Relaxed structures: Fm-3m YH2(111) on Fm-3m Au(111)

12 cells of YH2(111) on 19 of Au(111), with [1-21] along [2-53]; the film is strained by −0.4% and −0.4% in the plane and +0.2% along its normal. The learned potential PET-MAD placed the film on the substrate, for up to three pairs of terminations. DFT then relaxed up to 6 Å on each side of the interface, with the rest of the substrate held and the rest of the film rigid, and the same atoms of each slab alone.

The interface (95 Au, 96 H and 48 Y atoms), relaxed in r2SCAN+rVV10:
239
Lattice="-1.4537 -12.5892 0 10.1757 -7.5535 0 0 0 35.84" pbc="T T F"
Au 8.724 -18.467 6.829
Au 4.363 -15.949 6.829
Au 7.27 -15.949 6.829
Au 0.002 -13.431 6.829
Au 2.909 -13.431 6.829
Au 5.816 -13.431 6.829
Au 8.724 -13.431 6.829
Au 1.455 -10.913 6.829
Au 4.362 -10.913 6.829
Au 7.27 -10.913 6.829
Au 0.002 -8.395 6.829
Au 2.909 -8.396 6.829
Au 5.816 -8.396 6.829
Au 8.724 -8.395 6.829
Au 1.455 -5.878 6.829
Au 4.362 -5.878 6.829
Au 7.27 -5.878 6.829
Au 0.002 -3.36 6.829
Au 2.909 -3.36 6.829
Au 7.269 -17.629 9.257
Au 2.908 -15.111 9.257
Au 5.815 -15.111 9.257
Au 8.722 -15.111 9.257
Au 1.454 -12.593 9.257
Au 4.361 -12.593 9.257
Au 7.269 -12.593 9.257
Au 0 -10.075 9.257
Au 2.908 -10.075 9.257
Au 5.815 -10.075 9.257
Au 8.722 -10.075 9.257
Au 1.454 -7.558 9.257
Au 4.361 -7.558 9.257
Au 7.269 -7.558 9.257
Au 0 -5.04 9.257
Au 2.908 -5.04 9.257
Au 5.815 -5.04 9.257
Au 1.454 -2.522 9.257
Au 0 -0.004 9.257
Au 5.815 -16.786 11.628
Au 8.722 -16.786 11.628
Au 1.454 -14.268 11.628
Au 4.361 -14.268 11.628
Au 7.268 -14.268 11.628
Au 0 -11.75 11.628
Au 2.907 -11.75 11.628
Au 5.815 -11.75 11.628
Au 8.722 -11.75 11.628
Au 1.454 -9.232 11.628
Au 4.361 -9.232 11.628
Au 7.268 -9.232 11.628
Au 0 -6.714 11.628
Au 2.907 -6.714 11.628
Au 5.815 -6.714 11.628
Au 8.722 -6.714 11.628
Au 1.454 -4.196 11.628
Au 4.361 -4.196 11.628
Au 0 -1.679 11.628
Au 4.315 -5.877 13.845
Au 2.921 -8.476 13.936
Au 5.938 -8.434 13.906
Au 7.297 -5.775 13.91
Au 2.813 -3.374 13.946
Au 8.734 -18.419 14.033
Au 7.275 -15.88 14.05
Au 4.336 -15.841 13.958
Au 2.898 -13.393 14.042
Au 4.436 -10.936 14.018
Au 8.803 -8.381 14.011
Au 1.363 -5.948 13.967
Au -0.009 -13.434 14.076
Au 5.848 -13.406 14.113
Au 8.705 -13.439 14.134
Au 1.47 -10.926 14.064
Au 7.329 -10.942 14.092
Au -0.016 -8.426 14.079
Au -0.028 -3.39 14.078
Au 4.55 -7.57 16.142
Au 5.602 -4.997 16.178
Au 7.358 -7.278 16.281
Au 2.862 -5.337 16.276
Au 2.604 -15.228 16.371
Au 6.999 -17.395 16.525
Au 1.422 -12.657 16.498
Au 4.375 -12.579 16.546
Au 3.298 -10.114 16.544
Au 6.132 -9.847 16.519
Au 1.708 -7.867 16.466
Au 8.731 -19.874 16.562
Au 8.658 -15.236 16.634
Au 5.437 -15.077 16.619
Au 0.147 -10.093 16.618
Au 8.885 -9.82 16.599
Au 0.055 -5.41 16.614
Au 1.358 -2.853 16.591
Au 7.314 -12.509 16.687
H 1.638 -12.85 18.846
Y 3.389 -14.097 18.949
Y 4.025 -7.836 18.926
Y 6.32 -4.845 18.93
Y 8.458 -17.874 18.997
Y 7.001 -14.504 19.02
Y 9.137 -11.585 19.002
Y 5.511 -11.201 18.996
Y 1.866 -10.727 19
Y 7.705 -8.28 18.964
Y 0.39 -7.368 19.002
H 5.989 -6.968 18.959
Y 2.589 -4.407 18.963
Y 1.124 -1.11 18.966
H 2.375 -6.523 19.144
H 4.569 -3.627 19.096
H 7.431 -10.338 19.421
H 6.753 -16.622 19.484
H 8.912 -13.663 19.536
H 3.818 -9.901 19.5
H 5.279 -13.272 19.565
H 0.191 -9.479 19.641
H 9.624 -7.394 19.561
H 0.924 -3.187 19.632
H 8.655 -15.782 19.847
H 5.023 -15.386 19.848
H 3.505 -12.017 19.824
H -0.006 -11.644 19.813
H 9.377 -9.505 19.831
H 5.758 -9.026 19.815
H 2.12 -8.589 19.82
H 7.911 -6.164 19.802
H 4.329 -5.708 19.794
H 0.705 -5.309 19.842
H 2.912 -2.292 19.808
H 7.215 -12.408 19.872
H 3.347 -14.107 21.246
H 7.689 -8.234 21.247
H 4.069 -7.796 21.232
H 6.253 -4.879 21.24
H 2.633 -4.448 21.244
H 1.168 -1.091 21.241
H 8.43 -17.883 21.253
H 6.982 -14.523 21.276
H 9.151 -11.582 21.268
H 5.517 -11.165 21.259
H 1.888 -10.746 21.262
H 0.44 -7.374 21.267
Y 8.681 -15.78 22.097
Y 5.041 -15.364 22.09
Y 7.222 -12.422 22.106
Y 3.576 -12.011 22.087
Y -0.044 -11.594 22.079
Y 9.402 -9.479 22.082
Y 5.759 -9.061 22.083
Y 2.133 -8.638 22.085
Y 7.947 -6.14 22.073
Y 4.32 -5.71 22.072
Y 0.685 -5.283 22.093
Y 2.866 -2.339 22.077
H 6.741 -16.628 22.774
H 8.921 -13.679 22.775
H 5.281 -13.262 22.777
H 1.645 -12.838 22.768
H 7.462 -10.321 22.773
H 3.823 -9.907 22.773
H 0.198 -9.491 22.778
H 9.646 -7.386 22.765
H 6.012 -6.966 22.761
H 2.378 -6.542 22.765
H 4.555 -3.61 22.764
H 0.923 -3.183 22.778
H 8.675 -15.78 24.282
H 5.041 -15.36 24.282
H 7.221 -12.422 24.282
H 3.587 -12.003 24.282
H -0.047 -11.583 24.282
H 9.402 -9.485 24.282
H 5.768 -9.065 24.282
H 2.133 -8.646 24.282
H 7.948 -6.128 24.282
H 4.314 -5.708 24.282
H 0.68 -5.289 24.282
H 2.86 -2.351 24.282
Y 6.735 -16.617 25.03
Y 8.915 -13.68 25.03
Y 5.281 -13.26 25.03
Y 1.647 -12.841 25.03
Y 7.462 -10.323 25.03
Y 3.828 -9.903 25.03
Y 0.193 -9.484 25.03
Y 9.642 -7.385 25.03
Y 6.008 -6.966 25.03
Y 2.374 -6.546 25.03
Y 4.554 -3.609 25.03
Y 0.92 -3.189 25.03
H 8.432 -17.878 25.807
H 6.978 -14.521 25.807
H 3.344 -14.101 25.807
H 9.159 -11.583 25.807
H 5.525 -11.163 25.807
H 1.891 -10.744 25.807
H 7.705 -8.226 25.807
H 4.071 -7.806 25.807
H 0.437 -7.387 25.807
H 6.252 -4.869 25.807
H 2.617 -4.449 25.807
H 1.164 -1.092 25.807
H 6.737 -16.622 27.317
H 8.918 -13.685 27.317
H 5.283 -13.265 27.317
H 1.649 -12.846 27.317
H 7.464 -10.328 27.317
H 3.83 -9.908 27.317
H 0.195 -9.488 27.317
H 9.644 -7.39 27.317
H 6.01 -6.971 27.317
H 2.376 -6.551 27.317
H 4.556 -3.613 27.317
H 0.922 -3.194 27.317
Y 8.433 -17.884 28
Y 6.979 -14.527 28
Y 3.345 -14.107 28
Y 9.16 -11.589 28
Y 5.526 -11.17 28
Y 1.891 -10.75 28
Y 7.706 -8.232 28
Y 4.072 -7.813 28
Y 0.438 -7.393 28
Y 6.252 -4.875 28
Y 2.618 -4.455 28
Y 1.165 -1.098 28
H 8.676 -15.785 28.935
H 5.042 -15.365 28.935
H 7.223 -12.428 28.935
H 3.588 -12.008 28.935
H -0.046 -11.588 28.935
H 9.403 -9.49 28.935
H 5.769 -9.07 28.935
H 2.135 -8.651 28.935
H 7.949 -6.133 28.935
H 4.315 -5.713 28.935
H 0.681 -5.294 28.935
H 2.862 -2.356 28.935

The strained slab of Fm-3m YH2(111) alone (96 H and 48 Y atoms), relaxed in r2SCAN+rVV10:
144
Lattice="-1.4537 -12.5892 0 10.1757 -7.5535 0 0 0 24" pbc="T T F"
H 6.735 -16.616 6.642
H 8.915 -13.678 6.642
H 5.281 -13.258 6.642
H 1.647 -12.839 6.642
H 7.462 -10.321 6.642
H 3.828 -9.901 6.642
H 0.194 -9.482 6.642
H 9.642 -7.383 6.642
H 6.008 -6.964 6.642
H 2.374 -6.544 6.642
H 4.554 -3.607 6.642
H 0.92 -3.187 6.642
Y 8.431 -17.874 7.592
Y 6.978 -14.517 7.592
Y 3.343 -14.098 7.592
Y 9.158 -11.58 7.592
Y 5.524 -11.16 7.592
Y 1.89 -10.74 7.592
Y 7.704 -8.223 7.592
Y 4.07 -7.803 7.592
Y 0.436 -7.383 7.592
Y 6.251 -4.865 7.592
Y 2.616 -4.446 7.592
Y 1.163 -1.089 7.592
H 8.673 -15.776 8.219
H 5.039 -15.357 8.219
H 7.22 -12.419 8.219
H 3.586 -11.999 8.219
H -0.049 -11.58 8.219
H 9.4 -9.482 8.219
H 5.766 -9.062 8.219
H 2.132 -8.642 8.219
H 7.947 -6.124 8.219
H 4.312 -5.705 8.219
H 0.678 -5.285 8.219
H 2.859 -2.348 8.219
H 8.43 -17.874 9.752
H 6.976 -14.517 9.752
H 3.342 -14.098 9.752
H 9.157 -11.58 9.752
H 5.522 -11.16 9.752
H 1.888 -10.741 9.752
H 7.703 -8.223 9.752
H 4.069 -7.803 9.752
H 0.434 -7.383 9.752
H 6.249 -4.866 9.752
H 2.615 -4.446 9.752
H 1.161 -1.089 9.752
Y 8.671 -15.776 10.498
Y 5.037 -15.357 10.498
Y 7.218 -12.419 10.498
Y 3.583 -12 10.498
Y -0.051 -11.58 10.498
Y 9.398 -9.482 10.498
Y 5.764 -9.062 10.498
Y 2.13 -8.643 10.498
Y 7.944 -6.125 10.498
Y 4.31 -5.705 10.498
Y 0.676 -5.285 10.498
Y 2.857 -2.348 10.498
H 6.733 -16.615 11.271
H 8.914 -13.678 11.271
H 5.28 -13.258 11.271
H 1.645 -12.838 11.271
H 7.46 -10.32 11.271
H 3.826 -9.901 11.271
H 0.192 -9.481 11.271
H 9.641 -7.383 11.271
H 6.006 -6.963 11.271
H 2.372 -6.544 11.271
H 4.553 -3.606 11.271
H 0.919 -3.187 11.271
H 8.674 -15.775 12.744
H 5.04 -15.355 12.744
H 7.22 -12.418 12.744
H 3.586 -11.998 12.744
H -0.048 -11.579 12.744
H 9.401 -9.48 12.744
H 5.767 -9.061 12.744
H 2.132 -8.641 12.744
H 7.947 -6.123 12.744
H 4.313 -5.704 12.744
H 0.679 -5.284 12.744
H 2.859 -2.347 12.744
Y 6.734 -16.613 13.492
Y 8.914 -13.675 13.492
Y 5.28 -13.256 13.492
Y 1.646 -12.836 13.492
Y 7.461 -10.318 13.492
Y 3.827 -9.899 13.492
Y 0.192 -9.479 13.492
Y 9.641 -7.381 13.492
Y 6.007 -6.961 13.492
Y 2.373 -6.541 13.492
Y 4.553 -3.604 13.492
Y 0.919 -3.184 13.492
H 8.431 -17.873 14.269
H 6.977 -14.516 14.269
H 3.343 -14.096 14.269
H 9.158 -11.578 14.269
H 5.524 -11.159 14.269
H 1.89 -10.739 14.269
H 7.704 -8.221 14.269
H 4.07 -7.802 14.269
H 0.436 -7.382 14.269
H 6.25 -4.864 14.269
H 2.616 -4.444 14.269
H 1.163 -1.087 14.269
H 6.736 -16.618 15.779
H 8.917 -13.68 15.779
H 5.282 -13.261 15.779
H 1.648 -12.841 15.779
H 7.463 -10.323 15.779
H 3.829 -9.903 15.779
H 0.194 -9.484 15.779
H 9.643 -7.386 15.779
H 6.009 -6.966 15.779
H 2.375 -6.546 15.779
H 4.556 -3.609 15.779
H 0.921 -3.189 15.779
Y 8.432 -17.879 16.463
Y 6.978 -14.522 16.463
Y 3.344 -14.103 16.463
Y 9.159 -11.585 16.463
Y 5.525 -11.165 16.463
Y 1.89 -10.745 16.463
Y 7.705 -8.228 16.463
Y 4.071 -7.808 16.463
Y 0.437 -7.388 16.463
Y 6.251 -4.87 16.463
Y 2.617 -4.451 16.463
Y 1.164 -1.094 16.463
H 8.675 -15.78 17.397
H 5.041 -15.36 17.397
H 7.222 -12.423 17.397
H 3.587 -12.003 17.397
H -0.047 -11.584 17.397
H 9.402 -9.486 17.397
H 5.768 -9.066 17.397
H 2.134 -8.646 17.397
H 7.948 -6.128 17.397
H 4.314 -5.709 17.397
H 0.68 -5.289 17.397
H 2.861 -2.352 17.397
